Relaxed surfaces of ZnIr3 (Imm2)

Miller indices refer to the conventional cell with roughly a = 2.7 Å, b = 8.7 Å, c = 4.7 Å. A slab's termination, or an adsorbate's site, needn't be the most stable one. Unless it was free, the lattice is the bulk crystal's, which may come from another functional.

A (010) slab (6 Ir and 2 Zn atoms), relaxed in RPBE with the first 4 atoms held:
8
Lattice="2.7626 0 0 0 4.7755 0 0 0 21.0009" pbc="T T F"
Zn 0 0.137 5.723
Ir 1.381 2.585 5.966
Ir 0 1.555 8.072
Ir 1.381 3.943 8.169
Ir 0 0.005 10.317
Zn 1.381 2.328 10.325
Ir 1.381 3.858 12.441
Ir 0 1.473 12.53

A (010) slab (6 Ir and 2 Zn atoms), relaxed in RPBE with the first 4 atoms held:
8
Lattice="2.7626 0 0 0 4.7755 0 0 0 21.0009" pbc="T T F"
Ir 0 1.54 5.961
Ir 1.381 3.921 6.048
Ir 0 0.07 8.169
Zn 1.381 2.389 8.169
Ir 1.381 4.005 10.296
Ir 0 1.577 10.464
Ir 1.381 2.658 12.524
Zn 0 0.194 12.809

A (010) slab with N added as an adsorbate (12 Ir, 1 N and 4 Zn atoms), relaxed in RPBE with the first 8 atoms held:
17
Lattice="2.7626 4.7755 0 -2.7626 4.7755 0 0 0 21.0009" pbc="T T F"
Zn 0 0.137 5.723
Zn 0 4.912 5.723
Ir -1.381 2.585 5.966
Ir 1.381 2.585 5.966
Ir 0 1.555 8.072
Ir 0 6.331 8.072
Ir -1.381 3.943 8.169
Ir 1.381 3.943 8.169
Ir -0.021 0.037 10.322
Ir 0.021 4.813 10.322
Zn -1.382 7.125 10.341
Zn 1.381 7.141 10.324
Ir -1.381 3.904 12.436
Ir 1.381 3.944 12.52
Ir -0.045 1.491 12.603
Ir 0.045 6.266 12.603
N -1.381 7.13 13.663

A (010) slab with N added as an adsorbate (12 Ir, 1 N and 4 Zn atoms), relaxed in RPBE with the first 8 atoms held:
17
Lattice="2.7626 4.7755 0 -2.7626 4.7755 0 0 0 21.0009" pbc="T T F"
Ir 0 1.54 5.961
Ir -1.381 3.921 6.048
Ir 1.381 3.921 6.048
Ir 0 6.315 5.961
Ir 0 0.07 8.169
Zn -1.381 2.389 8.169
Zn 1.381 2.389 8.169
Ir 0 4.845 8.169
Ir -1.391 4.015 10.315
Ir 1.391 4.015 10.315
Ir 0 1.601 10.385
Ir 0 6.397 10.423
Ir -1.395 2.505 12.592
Ir 1.393 2.504 12.592
Zn -0.002 4.857 12.571
Zn -0.002 9.448 12.855
N -0.001 1.777 13.669

A (010) slab with O added as an adsorbate (12 Ir, 1 O and 4 Zn atoms), relaxed in RPBE with the first 8 atoms held:
17
Lattice="2.7626 4.7755 0 -2.7626 4.7755 0 0 0 21.0009" pbc="T T F"
Zn 0 0.137 5.723
Zn 0 4.912 5.723
Ir -1.381 2.585 5.966
Ir 1.381 2.585 5.966
Ir 0 1.555 8.072
Ir 0 6.331 8.072
Ir -1.381 3.943 8.169
Ir 1.381 3.943 8.169
Ir -0.007 0.019 10.315
Ir 0.007 4.794 10.315
Zn -1.381 7.114 10.341
Zn 1.381 7.125 10.317
Ir -1.381 3.881 12.44
Ir 1.381 3.931 12.499
Ir -0.071 1.445 12.589
Ir 0.071 6.221 12.589
O -1.381 7.101 13.732

A (010) slab with O added as an adsorbate (12 Ir, 1 O and 4 Zn atoms), relaxed in RPBE with the first 8 atoms held:
17
Lattice="2.7626 4.7755 0 -2.7626 4.7755 0 0 0 21.0009" pbc="T T F"
Ir 0 1.54 5.961
Ir -1.381 3.921 6.048
Ir 1.381 3.921 6.048
Ir 0 6.315 5.961
Ir 0 0.07 8.169
Zn -1.381 2.389 8.169
Zn 1.381 2.389 8.169
Ir 0 4.845 8.169
Ir -1.383 4.006 10.317
Ir 1.383 4.006 10.318
Ir 0 1.595 10.406
Ir 0 6.401 10.393
Zn 0 4.825 12.58
Ir -1.319 7.265 12.579
Ir 1.319 7.265 12.579
Zn 0 9.514 12.737
O 0 1.778 13.79

A (010) slab with O added as an adsorbate (12 Ir, 1 O and 4 Zn atoms), relaxed in RPBE with the first 8 atoms held:
17
Lattice="2.7626 4.7755 0 -2.7626 4.7755 0 0 0 21.0009" pbc="T T F"
Zn 0 0.137 5.723
Zn 0 4.912 5.723
Ir -1.381 2.585 5.966
Ir 1.381 2.585 5.966
Ir 0 1.555 8.072
Ir 0 6.331 8.072
Ir -1.381 3.943 8.169
Ir 1.381 3.943 8.169
Ir 0 0.027 10.3
Ir 0 4.794 10.312
Zn -1.384 7.144 10.36
Zn 1.384 7.144 10.36
Ir -1.437 3.961 12.53
Ir 1.437 3.961 12.53
Ir 0 6.3 12.503
Ir 0 1.429 12.595
O 0 3.093 13.734
